Relaxed structures: P2/c MgWO4(010) on P-4m2 HgCdTe2(100) [zincblende (110)]

4 cells of MgWO4(010) on 3 of HgCdTe2(100), with [100] along [010]; the film is strained by +0.3% and −1.2% in the plane and +0.6% along its normal. The learned potential PET-MAD placed the film on the substrate, for up to three pairs of terminations. DFT then relaxed up to 6 Å on each side of the interface, with the rest of the substrate held and the rest of the film rigid, and the same atoms of each slab alone.

The interface (15 Cd, 15 Hg, 32 Mg, 128 O, 30 Te and 32 W atoms), relaxed in r2SCAN+rVV10:
252
Lattice="4.6089 0 0 0 19.6655 0 0 0 60.48" pbc="T T F"
Te 2.302 4.779 7.633
Te 2.302 11.334 7.633
Te 2.302 17.889 7.633
Hg 4.608 6.106 8.432
Hg 4.608 12.661 8.432
Hg 4.608 19.216 8.432
Cd 2.307 3.359 10.073
Cd 2.307 9.914 10.073
Cd 2.307 16.469 10.073
Te 0.002 1.704 10.175
Te 0.002 8.259 10.175
Te 0.002 14.814 10.175
Hg 0 0 12.455
Te 2.304 4.909 12.455
Hg 0 6.555 12.455
Te 2.304 11.464 12.455
Hg 0 13.11 12.455
Te 2.304 18.02 12.455
Te 0 1.646 14.76
Cd 2.304 3.278 14.76
Te 0 8.201 14.76
Cd 2.304 9.833 14.76
Te 0 14.756 14.76
Cd 2.304 16.388 14.76
Hg 0 0 17.064
Te 2.304 4.909 17.064
Hg 0 6.555 17.064
Te 2.304 11.464 17.064
Hg 0 13.11 17.064
Te 2.304 18.02 17.064
Te 0 1.646 19.369
Cd 2.304 3.278 19.369
Te 0 8.201 19.369
Cd 2.304 9.833 19.369
Te 0 14.756 19.369
Cd 2.304 16.388 19.369
Hg 0 0 21.673
Te 2.304 4.909 21.673
Hg 0 6.555 21.673
Te 2.304 11.464 21.673
Hg 0 13.11 21.673
Te 2.304 18.02 21.673
Te 0 1.646 23.978
Cd 2.304 3.278 23.978
Te 0 8.201 23.978
Cd 2.304 9.833 23.978
Te 0 14.756 23.978
Cd 2.304 16.388 23.978
Te 2.248 18.142 26.18
Te 2.34 4.89 26.286
Hg 0.067 6.591 26.313
Te 2.329 11.526 26.275
Hg 4.53 0.12 26.359
Hg 0.03 13.201 26.39
Cd 2.279 9.323 27.97
Cd 2.473 16.193 28.11
Cd 2.146 2.862 28.178
Te 4.578 7.983 28.702
Te 0.17 14.806 28.719
Te 4.457 1.463 28.793
O 1.433 2.144 31.438
O 3.643 3.885 31.409
O 1.334 11.886 31.427
O 1.386 16.848 31.382
O 3.627 18.55 31.401
O 1.399 7.004 31.462
O 3.575 8.808 31.483
O 3.56 13.615 31.474
Mg 0.203 0.513 31.808
Mg 0.166 15.236 31.825
Mg 0.206 5.446 31.959
Mg 0.161 10.356 31.991
W 2.559 2.99 32.514
W 2.417 12.781 32.527
W 2.495 17.709 32.478
W 2.484 7.894 32.555
O 3.575 1.469 32.982
O 1.506 4.495 33.02
O 3.541 6.401 33.044
O 1.407 14.305 33.001
O 3.508 16.179 32.975
O 1.484 19.25 32.956
O 1.425 9.374 33.061
O 3.464 11.277 33.052
O 1.519 2.053 34.185
O 3.546 3.907 34.203
O 1.48 6.948 34.225
O 3.489 8.823 34.237
O 1.424 11.862 34.22
O 3.458 13.72 34.209
O 1.471 16.804 34.171
O 3.512 18.636 34.174
W 2.502 0.502 34.626
W 2.477 15.268 34.638
W 2.502 5.422 34.67
W 2.474 10.353 34.686
Mg 0.206 2.953 35.473
Mg 0.183 7.888 35.49
Mg 0.161 12.82 35.484
Mg 0.186 17.718 35.463
O 3.686 1.242 35.746
O 1.317 19.434 35.742
O 1.321 4.673 35.778
O 3.683 6.168 35.783
O 1.289 9.601 35.795
O 3.653 11.1 35.795
O 1.288 14.536 35.759
O 3.659 16.01 35.752
O 1.296 2.245 37.145
O 3.681 3.696 37.149
O 1.296 7.161 37.145
O 3.681 8.613 37.149
O 1.296 12.078 37.145
O 3.681 13.529 37.149
O 1.296 16.994 37.145
O 3.681 18.445 37.149
Mg 0.184 0.513 37.426
Mg 0.184 5.429 37.426
Mg 0.184 10.345 37.426
Mg 0.184 15.262 37.426
W 2.487 2.97 38.268
W 2.487 7.887 38.268
W 2.487 12.803 38.268
W 2.487 17.72 38.268
O 3.505 1.432 38.703
O 1.472 4.509 38.706
O 3.505 6.348 38.703
O 1.472 9.426 38.706
O 3.505 11.265 38.703
O 1.472 14.342 38.706
O 3.505 16.181 38.703
O 1.472 19.258 38.706
O 1.47 2.051 39.905
O 3.503 3.89 39.908
O 1.47 6.967 39.905
O 3.503 8.806 39.908
O 1.47 11.884 39.905
O 3.503 13.723 39.908
O 1.47 16.8 39.905
O 3.503 18.639 39.908
W 2.487 0.513 40.343
W 2.487 5.429 40.343
W 2.487 10.345 40.343
W 2.487 15.262 40.343
Mg 0.183 2.971 41.186
Mg 0.183 7.887 41.186
Mg 0.183 12.803 41.186
Mg 0.183 17.72 41.186
O 3.681 1.238 41.463
O 1.293 4.705 41.463
O 3.681 6.155 41.463
O 1.293 9.622 41.463
O 3.681 11.071 41.463
O 1.293 14.538 41.463
O 3.681 15.988 41.463
O 1.293 19.454 41.463
O 1.296 2.245 42.832
O 3.681 3.696 42.835
O 1.296 7.161 42.832
O 3.681 8.613 42.835
O 1.296 12.078 42.832
O 3.681 13.529 42.835
O 1.296 16.994 42.832
O 3.681 18.445 42.835
Mg 0.184 0.513 43.112
Mg 0.184 5.429 43.112
Mg 0.184 10.345 43.112
Mg 0.184 15.262 43.112
W 2.487 2.97 43.954
W 2.487 7.887 43.954
W 2.487 12.803 43.954
W 2.487 17.72 43.954
O 3.505 1.432 44.39
O 1.472 4.509 44.392
O 3.505 6.348 44.39
O 1.472 9.426 44.392
O 3.505 11.265 44.39
O 1.472 14.342 44.392
O 3.505 16.181 44.39
O 1.472 19.258 44.392
O 1.47 2.051 45.591
O 3.503 3.89 45.594
O 1.47 6.967 45.591
O 3.503 8.806 45.594
O 1.47 11.884 45.591
O 3.503 13.723 45.594
O 1.47 16.8 45.591
O 3.503 18.639 45.594
W 2.487 0.513 46.029
W 2.487 5.429 46.029
W 2.487 10.345 46.029
W 2.487 15.262 46.029
Mg 0.183 2.971 46.872
Mg 0.183 7.887 46.872
Mg 0.183 12.803 46.872
Mg 0.183 17.72 46.872
O 3.681 1.238 47.15
O 1.293 4.705 47.149
O 3.681 6.155 47.15
O 1.293 9.622 47.149
O 3.681 11.071 47.15
O 1.293 14.538 47.149
O 3.681 15.988 47.15
O 1.293 19.454 47.149
O 1.304 2.224 48.511
O 3.671 3.718 48.512
O 1.304 7.14 48.511
O 3.671 8.635 48.512
O 1.304 12.057 48.511
O 3.671 13.551 48.512
O 1.304 16.973 48.511
O 3.671 18.467 48.512
Mg 0.183 0.513 48.816
Mg 0.183 5.429 48.816
Mg 0.183 10.346 48.816
Mg 0.183 15.262 48.816
W 2.488 2.97 49.621
W 2.488 7.887 49.621
W 2.488 12.803 49.621
W 2.488 17.719 49.621
O 3.506 1.454 50.088
O 1.468 4.49 50.092
O 3.506 6.37 50.088
O 1.468 9.406 50.092
O 3.506 11.287 50.088
O 1.468 14.323 50.092
O 3.506 16.203 50.088
O 1.468 19.239 50.092
O 1.457 2.013 51.268
O 3.508 3.926 51.274
O 1.457 6.929 51.268
O 3.508 8.842 51.274
O 1.457 11.845 51.268
O 3.508 13.758 51.274
O 1.457 16.762 51.268
O 3.508 18.675 51.274
W 2.478 0.508 51.791
W 2.478 5.425 51.791
W 2.478 10.341 51.791
W 2.478 15.258 51.791
Mg 0.177 2.966 52.335
Mg 0.177 7.882 52.335
Mg 0.177 12.799 52.335
Mg 0.177 17.715 52.335
O 3.59 1.4 52.857
O 1.367 4.537 52.861
O 3.59 6.316 52.857
O 1.367 9.454 52.861
O 3.59 11.233 52.857
O 1.367 14.37 52.861
O 3.59 16.149 52.857
O 1.367 19.286 52.861

The strained slab of P2/c MgWO4(010) alone (32 Mg, 128 O and 32 W atoms), relaxed in r2SCAN+rVV10:
192
Lattice="4.6089 0 0 0 19.6655 0 0 0 34.56" pbc="T T F"
O 1.373 2.091 6.566
O 3.599 3.848 6.566
O 1.374 7.008 6.566
O 3.599 8.764 6.566
O 1.374 11.924 6.566
O 3.599 13.681 6.566
O 1.374 16.84 6.566
O 3.599 18.597 6.565
Mg 0.182 0.511 7.07
Mg 0.182 5.427 7.07
Mg 0.182 10.344 7.07
Mg 0.182 15.26 7.07
W 2.486 2.97 7.64
W 2.486 7.886 7.64
W 2.486 12.802 7.64
W 2.486 17.719 7.64
O 3.516 1.463 8.15
O 1.458 4.476 8.151
O 3.516 6.379 8.15
O 1.458 9.392 8.15
O 3.516 11.296 8.15
O 1.458 14.309 8.15
O 3.516 16.212 8.15
O 1.458 19.225 8.151
O 1.471 2.039 9.334
O 3.503 3.901 9.334
O 1.471 6.955 9.334
O 3.503 8.818 9.334
O 1.471 11.872 9.334
O 3.503 13.734 9.334
O 1.471 16.788 9.334
O 3.503 18.651 9.334
W 2.488 0.512 9.793
W 2.488 5.429 9.793
W 2.488 10.345 9.793
W 2.488 15.261 9.793
Mg 0.183 2.971 10.611
Mg 0.183 7.887 10.611
Mg 0.183 12.804 10.611
Mg 0.183 17.72 10.611
O 3.671 1.257 10.905
O 1.305 4.684 10.905
O 3.671 6.173 10.905
O 1.305 9.601 10.905
O 3.671 11.09 10.905
O 1.305 14.517 10.905
O 3.671 16.006 10.905
O 1.305 19.434 10.905
O 1.296 2.245 12.277
O 3.682 3.697 12.28
O 1.296 7.162 12.277
O 3.682 8.613 12.28
O 1.296 12.078 12.277
O 3.682 13.529 12.28
O 1.296 16.994 12.277
O 3.682 18.446 12.28
Mg 0.184 0.513 12.557
Mg 0.184 5.429 12.557
Mg 0.184 10.346 12.557
Mg 0.184 15.262 12.557
W 2.487 2.971 13.399
W 2.487 7.887 13.399
W 2.487 12.803 13.399
W 2.487 17.72 13.399
O 3.505 1.433 13.835
O 1.472 4.51 13.837
O 3.505 6.349 13.835
O 1.472 9.426 13.837
O 3.505 11.265 13.835
O 1.472 14.342 13.837
O 3.505 16.182 13.835
O 1.472 19.259 13.837
O 1.471 2.051 15.036
O 3.504 3.89 15.039
O 1.471 6.968 15.036
O 3.504 8.807 15.039
O 1.471 11.884 15.036
O 3.504 13.723 15.039
O 1.471 16.8 15.036
O 3.504 18.639 15.039
W 2.488 0.513 15.474
W 2.488 5.429 15.474
W 2.488 10.346 15.474
W 2.488 15.262 15.474
Mg 0.184 2.971 16.317
Mg 0.184 7.887 16.317
Mg 0.184 12.804 16.317
Mg 0.184 17.72 16.317
O 3.682 1.239 16.595
O 1.294 4.706 16.594
O 3.682 6.155 16.595
O 1.294 9.622 16.594
O 3.682 11.072 16.595
O 1.294 14.538 16.594
O 3.682 15.988 16.595
O 1.294 19.455 16.594
O 1.296 2.245 17.963
O 3.682 3.697 17.967
O 1.296 7.162 17.963
O 3.682 8.613 17.967
O 1.296 12.078 17.963
O 3.682 13.529 17.967
O 1.296 16.994 17.963
O 3.682 18.446 17.967
Mg 0.184 0.513 18.244
Mg 0.184 5.429 18.244
Mg 0.184 10.346 18.244
Mg 0.184 15.262 18.244
W 2.487 2.971 19.086
W 2.487 7.887 19.086
W 2.487 12.803 19.086
W 2.487 17.72 19.086
O 3.505 1.433 19.521
O 1.472 4.51 19.523
O 3.505 6.349 19.521
O 1.472 9.426 19.523
O 3.505 11.265 19.521
O 1.472 14.342 19.523
O 3.505 16.182 19.521
O 1.472 19.259 19.523
O 1.471 2.051 20.722
O 3.504 3.89 20.726
O 1.471 6.968 20.722
O 3.504 8.807 20.726
O 1.471 11.884 20.722
O 3.504 13.723 20.726
O 1.471 16.8 20.722
O 3.504 18.639 20.726
W 2.488 0.513 21.16
W 2.488 5.429 21.16
W 2.488 10.346 21.16
W 2.488 15.262 21.16
Mg 0.184 2.971 22.003
Mg 0.184 7.887 22.003
Mg 0.184 12.804 22.003
Mg 0.184 17.72 22.003
O 3.682 1.239 22.281
O 1.294 4.706 22.28
O 3.682 6.155 22.281
O 1.294 9.622 22.28
O 3.682 11.072 22.281
O 1.294 14.538 22.28
O 3.682 15.988 22.281
O 1.294 19.455 22.28
O 1.304 2.224 23.643
O 3.672 3.719 23.644
O 1.304 7.141 23.643
O 3.672 8.635 23.644
O 1.304 12.057 23.643
O 3.672 13.551 23.644
O 1.304 16.973 23.643
O 3.672 18.468 23.644
Mg 0.184 0.513 23.947
Mg 0.184 5.43 23.947
Mg 0.184 10.346 23.947
Mg 0.184 15.263 23.947
W 2.488 2.971 24.752
W 2.488 7.887 24.752
W 2.488 12.803 24.752
W 2.488 17.72 24.752
O 3.507 1.454 25.219
O 1.468 4.49 25.223
O 3.507 6.371 25.219
O 1.468 9.407 25.223
O 3.507 11.287 25.219
O 1.468 14.323 25.223
O 3.507 16.203 25.219
O 1.468 19.24 25.223
O 1.458 2.013 26.399
O 3.509 3.926 26.405
O 1.458 6.929 26.399
O 3.509 8.842 26.405
O 1.458 11.846 26.399
O 3.509 13.759 26.405
O 1.458 16.762 26.399
O 3.509 18.675 26.405
W 2.478 0.509 26.923
W 2.478 5.425 26.923
W 2.478 10.342 26.923
W 2.478 15.258 26.923
Mg 0.178 2.966 27.466
Mg 0.178 7.883 27.466
Mg 0.178 12.799 27.466
Mg 0.178 17.715 27.466
O 3.59 1.4 27.989
O 1.368 4.537 27.992
O 3.59 6.317 27.989
O 1.368 9.454 27.992
O 3.59 11.233 27.989
O 1.368 14.37 27.992
O 3.59 16.149 27.989
O 1.368 19.287 27.992

The interface (15 Cd, 15 Hg, 32 Mg, 128 O, 30 Te and 32 W atoms), relaxed in r2SCAN+rVV10:
252
Lattice="4.6089 0 0 0 19.6655 0 0 0 60.48" pbc="T T F"
Te 0.003 1.51 7.616
Te 0.003 8.066 7.616
Te 0.003 14.621 7.616
Cd 2.307 2.846 8.437
Cd 2.307 9.401 8.437
Cd 2.307 15.956 8.437
Hg 0.003 0.12 10.04
Hg 0.003 6.675 10.04
Hg 0.003 13.23 10.04
Te 2.305 4.975 10.208
Te 2.305 11.53 10.208
Te 2.305 18.086 10.208
Te 0 1.646 12.462
Cd 2.304 3.278 12.462
Te 0 8.201 12.462
Cd 2.304 9.833 12.462
Te 0 14.756 12.462
Cd 2.304 16.388 12.462
Hg 0 0 14.766
Te 2.304 4.909 14.766
Hg 0 6.555 14.766
Te 2.304 11.464 14.766
Hg 0 13.11 14.766
Te 2.304 18.02 14.766
Te 0 1.646 17.071
Cd 2.304 3.278 17.071
Te 0 8.201 17.071
Cd 2.304 9.833 17.071
Te 0 14.756 17.071
Cd 2.304 16.388 17.071
Hg 0 0 19.375
Te 2.304 4.909 19.375
Hg 0 6.555 19.375
Te 2.304 11.464 19.375
Hg 0 13.11 19.375
Te 2.304 18.02 19.375
Te 0 1.646 21.68
Cd 2.304 3.278 21.68
Te 0 8.201 21.68
Cd 2.304 9.833 21.68
Te 0 14.756 21.68
Cd 2.304 16.388 21.68
Hg 0 0 23.984
Te 2.304 4.909 23.984
Hg 0 6.555 23.984
Te 2.304 11.464 23.984
Hg 0 13.11 23.984
Te 2.304 18.02 23.984
Te 4.557 14.85 26.209
Te 4.592 1.642 26.277
Cd 2.298 3.291 26.304
Te 0.074 8.251 26.28
Cd 2.23 16.464 26.349
Cd 2.393 9.898 26.375
Hg 4.547 6.018 27.946
Hg 0.313 12.778 28.003
Hg 4.377 19.231 28.108
Te 2.241 4.713 28.687
Te 2.6 11.459 28.731
Te 2.097 17.868 28.768
O 1.268 0.824 31.428
O 3.563 8.851 31.446
O 3.6 13.798 31.417
O 1.236 15.506 31.427
O 3.638 3.954 31.475
O 1.207 5.755 31.483
O 1.167 10.6 31.476
O 3.66 18.751 31.451
Mg 2.43 17.128 31.842
Mg 2.395 12.199 31.87
Mg 2.44 2.39 31.967
Mg 2.396 7.306 32.002
W 0.045 9.742 32.541
W 0.105 14.662 32.503
W 0.175 19.601 32.526
W 0.119 4.846 32.562
O 3.739 1.445 33.032
O 3.635 11.255 33.028
O 1.121 13.135 33.004
O 3.704 16.199 32.986
O 1.19 18.082 33.004
O 1.171 3.352 33.054
O 3.669 6.33 33.066
O 1.092 8.239 33.057
O 1.167 0.857 34.218
O 3.718 3.902 34.236
O 1.119 5.776 34.244
O 3.66 8.813 34.233
O 1.082 10.673 34.222
O 3.695 13.751 34.199
O 1.127 15.587 34.197
O 3.745 18.669 34.203
W 0.121 17.121 34.649
W 0.125 2.372 34.683
W 0.097 7.303 34.696
W 0.096 12.219 34.662
Mg 2.417 4.835 35.504
Mg 2.393 9.769 35.5
Mg 2.412 14.671 35.486
Mg 2.435 19.571 35.491
O 3.553 1.625 35.791
O 1.307 3.119 35.796
O 3.525 6.55 35.806
O 1.278 8.049 35.805
O 3.52 11.481 35.781
O 1.281 12.958 35.775
O 3.545 16.387 35.765
O 1.305 17.861 35.768
O 1.303 0.646 37.166
O 3.527 4.112 37.162
O 1.303 5.563 37.166
O 3.527 9.028 37.162
O 1.303 10.479 37.166
O 3.527 13.944 37.162
O 1.303 15.396 37.166
O 3.527 18.861 37.162
Mg 2.414 2.379 37.443
Mg 2.414 7.296 37.443
Mg 2.414 12.212 37.443
Mg 2.414 17.128 37.443
W 0.108 4.837 38.285
W 0.108 9.753 38.285
W 0.108 14.67 38.285
W 0.108 19.586 38.285
O 3.702 1.46 38.722
O 1.127 3.299 38.72
O 3.702 6.376 38.722
O 1.127 8.215 38.72
O 3.702 11.292 38.722
O 1.127 13.132 38.72
O 3.702 16.209 38.722
O 1.127 18.048 38.72
O 1.125 0.84 39.925
O 3.701 3.917 39.922
O 1.125 5.756 39.925
O 3.701 8.834 39.922
O 1.125 10.673 39.925
O 3.701 13.75 39.922
O 1.125 15.589 39.925
O 3.701 18.667 39.922
W 0.109 2.379 40.359
W 0.109 7.296 40.359
W 0.109 12.212 40.359
W 0.109 17.128 40.359
Mg 2.414 4.837 41.202
Mg 2.414 9.754 41.202
Mg 2.414 14.67 41.202
Mg 2.414 19.586 41.202
O 3.524 1.655 41.48
O 1.303 3.105 41.48
O 3.524 6.572 41.48
O 1.303 8.021 41.48
O 3.524 11.488 41.48
O 1.303 12.938 41.48
O 3.524 16.405 41.48
O 1.303 17.854 41.48
O 3.527 4.112 42.848
O 3.527 9.028 42.848
O 3.527 13.944 42.848
O 3.527 18.861 42.848
O 1.303 0.646 42.852
O 1.303 5.563 42.852
O 1.303 10.479 42.852
O 1.303 15.396 42.852
Mg 2.414 2.379 43.129
Mg 2.414 7.296 43.129
Mg 2.414 12.212 43.129
Mg 2.414 17.128 43.129
W 0.108 4.837 43.971
W 0.108 9.753 43.971
W 0.108 14.67 43.971
W 0.108 19.586 43.971
O 3.702 1.46 44.409
O 1.127 3.299 44.407
O 3.702 6.376 44.409
O 1.127 8.215 44.407
O 3.702 11.292 44.409
O 1.127 13.132 44.407
O 3.702 16.209 44.409
O 1.127 18.048 44.407
O 1.125 0.84 45.611
O 3.701 3.917 45.608
O 1.125 5.756 45.611
O 3.701 8.834 45.608
O 1.125 10.673 45.611
O 3.701 13.75 45.608
O 1.125 15.589 45.611
O 3.701 18.667 45.608
W 0.109 2.379 46.046
W 0.109 7.296 46.046
W 0.109 12.212 46.046
W 0.109 17.128 46.046
Mg 2.414 4.837 46.889
Mg 2.414 9.754 46.889
Mg 2.414 14.67 46.889
Mg 2.414 19.586 46.889
O 3.524 1.655 47.166
O 1.303 3.105 47.166
O 3.524 6.572 47.166
O 1.303 8.021 47.166
O 3.524 11.488 47.166
O 1.303 12.938 47.166
O 3.524 16.405 47.166
O 1.303 17.854 47.166
O 1.293 0.668 48.529
O 3.534 4.09 48.528
O 1.293 5.585 48.529
O 3.534 9.007 48.528
O 1.293 10.501 48.529
O 3.534 13.923 48.528
O 1.293 15.418 48.529
O 3.534 18.84 48.528
Mg 2.414 2.38 48.833
Mg 2.414 7.296 48.833
Mg 2.414 12.212 48.833
Mg 2.414 17.129 48.833
W 0.11 4.837 49.638
W 0.11 9.753 49.638
W 0.11 14.67 49.638
W 0.11 19.586 49.638
O 3.699 1.44 50.109
O 1.128 3.321 50.104
O 3.699 6.357 50.109
O 1.128 8.237 50.104
O 3.699 11.273 50.109
O 1.128 13.153 50.104
O 3.699 16.189 50.109
O 1.128 18.07 50.104
O 1.13 0.876 51.29
O 3.688 3.879 51.285
O 1.13 5.792 51.29
O 3.688 8.796 51.285
O 1.13 10.709 51.29
O 3.688 13.712 51.285
O 1.13 15.625 51.29
O 3.688 18.628 51.285
W 0.1 2.375 51.808
W 0.1 7.292 51.808
W 0.1 12.208 51.808
W 0.1 17.124 51.808
Mg 2.408 4.832 52.352
Mg 2.408 9.749 52.352
Mg 2.408 14.665 52.352
Mg 2.408 19.582 52.352
O 3.598 1.487 52.877
O 1.212 3.267 52.874
O 3.598 6.404 52.877
O 1.212 8.183 52.874
O 3.598 11.32 52.877
O 1.212 13.099 52.874
O 3.598 16.236 52.877
O 1.212 18.016 52.874
